Relaxed surfaces of Y2RuCu (Fm-3m)

Miller indices refer to the conventional cell with roughly a = 6.9 Å. A slab's termination, or an adsorbate's site, needn't be the most stable one. Unless it was free, the lattice is the bulk crystal's, which may come from another functional.

A (110) slab (6 Cu, 6 Ru and 12 Y atoms), relaxed in r2SCAN:
24
Lattice="4.8406 0 0 0 6.8456 0 0 0 27.4015" pbc="T T F"
Y 2.42 1.681 7.603
Y 2.42 5.164 7.603
Cu 0 3.423 7.871
Ru 0 0 7.95
Ru 2.42 3.423 9.929
Cu 2.42 0 9.958
Y 0 1.698 10.103
Y 0 5.148 10.103
Y 2.42 1.711 12.462
Y 2.42 5.135 12.462
Ru 0 0 12.573
Cu 0 3.423 12.563
Cu 2.42 0 14.839
Ru 2.42 3.423 14.829
Y 0 1.712 14.939
Y 0 5.134 14.939
Y 2.42 1.725 17.299
Y 2.42 5.121 17.299
Cu 0 3.423 17.444
Ru 0 0 17.473
Cu 2.42 0 19.53
Ru 2.42 3.423 19.451
Y 0 1.742 19.798
Y 0 5.104 19.798

A (111) slab (8 Cu, 8 Ru and 16 Y atoms), relaxed in r2SCAN:
32
Lattice="4.8406 0 0 0 8.3841 0 0 0 31.1093" pbc="T T F"
Cu 0 2.837 8.092
Y 2.42 1.33 8.57
Y 0 5.666 8.583
Ru 2.42 4.168 9.615
Ru 0 0.026 9.715
Y 2.42 6.968 10.605
Y 0 2.809 10.701
Cu 2.42 1.37 11.51
Cu 0 5.617 11.488
Y 2.42 4.201 12.58
Y 0 8.371 12.599
Ru 0 2.802 13.632
Ru 2.42 6.974 13.592
Y 2.42 1.39 14.552
Y 0 5.595 14.554
Cu 2.42 4.187 15.536
Cu 0 0.005 15.573
Y 0 2.802 16.557
Y 2.42 6.981 16.556
Ru 2.42 1.39 17.478
Ru 0 5.602 17.517
Y 2.42 4.205 18.51
Y 0 8.376 18.529
Cu 0 2.822 19.599
Cu 2.42 6.959 19.621
Y 2.42 1.383 20.408
Y 0 5.609 20.505
Ru 2.42 4.166 21.394
Ru 0 0.024 21.494
Y 0 2.862 22.54
Y 2.42 6.91 22.527
Cu 2.42 1.355 23.017

A (331) slab (14 Cu, 14 Ru and 28 Y atoms), relaxed in r2SCAN:
56
Lattice="9.6812 0 0 2.4203 10.5498 0 0 0 26.2935" pbc="T T F"
Cu 4.857 2.855 7.956
Y 2.188 1.966 8.131
Y 7.513 1.951 8.125
Ru 4.853 0.303 8.669
Y 4.91 9.049 8.688
Y 9.619 9.03 8.697
Ru 9.692 0.194 8.754
Y 4.827 5.468 9.44
Cu 7.265 7.224 9.394
Cu 2.417 7.283 9.378
Y 9.691 5.438 9.477
Ru 7.267 3.887 10.122
Ru 2.414 3.883 10.152
Y 4.844 2.235 10.561
Y 9.679 2.26 10.618
Cu 2.422 0.598 10.655
Cu 7.257 0.593 10.65
Y 2.422 9.451 11.14
Y 7.26 9.455 11.131
Ru 4.845 7.723 11.339
Ru 9.677 7.721 11.346
Y 2.417 6.113 11.944
Y 7.263 6.096 11.944
Cu 4.836 4.542 12.28
Cu 9.686 4.55 12.314
Y 2.428 2.81 12.878
Y 7.253 2.805 12.871
Ru 4.841 1.101 13.132
Ru 9.681 1.12 13.161
Y 4.833 9.961 13.416
Y 9.689 9.966 13.422
Cu 2.425 8.229 14.013
Cu 7.257 8.221 13.98
Y 4.844 6.657 14.349
Y 9.679 6.675 14.35
Ru 7.265 5.05 14.947
Ru 2.416 5.048 14.955
Y 4.839 3.32 15.153
Y 9.682 3.316 15.162
Cu 2.419 1.623 15.639
Cu 7.265 1.628 15.643
Y 2.416 10.536 15.733
Y 7.263 10.511 15.676
Ru 4.847 8.888 16.141
Ru 9.675 8.884 16.171
Y 7.251 7.333 16.816
Cu 4.844 5.488 16.915
Cu 9.677 5.547 16.9
Y 2.434 7.303 16.853
Ru 4.83 2.027 17.54
Ru 9.669 1.918 17.625
Y 2.351 3.722 17.606
Y 7.323 3.74 17.597
Y 2.653 0.255 18.162
Y 7.009 0.27 18.169
Cu 2.404 9.916 18.338

A (311) slab (14 Cu, 14 Ru and 28 Y atoms), relaxed in r2SCAN:
56
Lattice="8.3841 0 0 2.7947 9.269 0 0 0 29.7482" pbc="T T F"
Cu 5.413 3.402 7.998
Y 6.522 0.514 8.231
Y 7.821 5.311 8.197
Ru 4.209 1.462 9.086
Y 1.432 2.186 9.068
Ru 5.452 5.702 9.093
Y 2.795 6.639 9.08
Cu 7.068 2.947 9.757
Cu 8.6 7.537 9.845
Y 5.757 8.368 9.834
Ru 8.348 0.005 10.488
Y 4.123 3.791 10.49
Ru 9.624 4.682 10.553
Y 5.616 0.837 11.375
Y 6.991 5.475 11.401
Cu 2.75 1.489 11.553
Cu 4.254 6.474 11.583
Y 8.439 2.511 12.233
Y 9.829 7.144 12.277
Ru 6.973 8.008 12.78
Ru 5.618 3.368 12.94
Y 4.21 8.84 13.184
Y 2.744 4.226 13.386
Cu 7.02 0.437 13.912
Cu 8.4 5.028 13.961
Y 4.156 1.266 14.348
Y 5.564 5.914 14.386
Ru 1.397 2.107 14.874
Ru 2.795 6.741 14.874
Y 7.023 2.947 15.4
Y 8.41 7.569 15.363
Cu 4.159 3.776 15.836
Cu 5.574 8.455 15.787
Y 2.845 9.257 16.362
Y 9.763 4.642 16.565
Ru 5.561 0.845 16.809
Ru 7 5.474 16.968
Y 2.74 1.702 17.516
Y 4.144 6.338 17.472
Cu 8.428 2.724 18.195
Cu 9.719 7.008 18.165
Y 6.983 8.007 18.347
Y 5.563 3.377 18.373
Ru 4.35 8.8 19.196
Y 7.056 0.422 19.258
Ru 2.831 4.208 19.261
Y 8.216 5.114 19.914
Cu 5.373 5.945 19.903
Cu 4.111 1.266 19.991
Y 1.362 2.027 20.68
Ru 6.97 2.751 20.662
Y 2.794 6.843 20.668
Ru 8.522 7.781 20.656
Y 4.656 3.699 21.517
Y 6.153 8.171 21.552
Cu 5.766 0.811 21.75
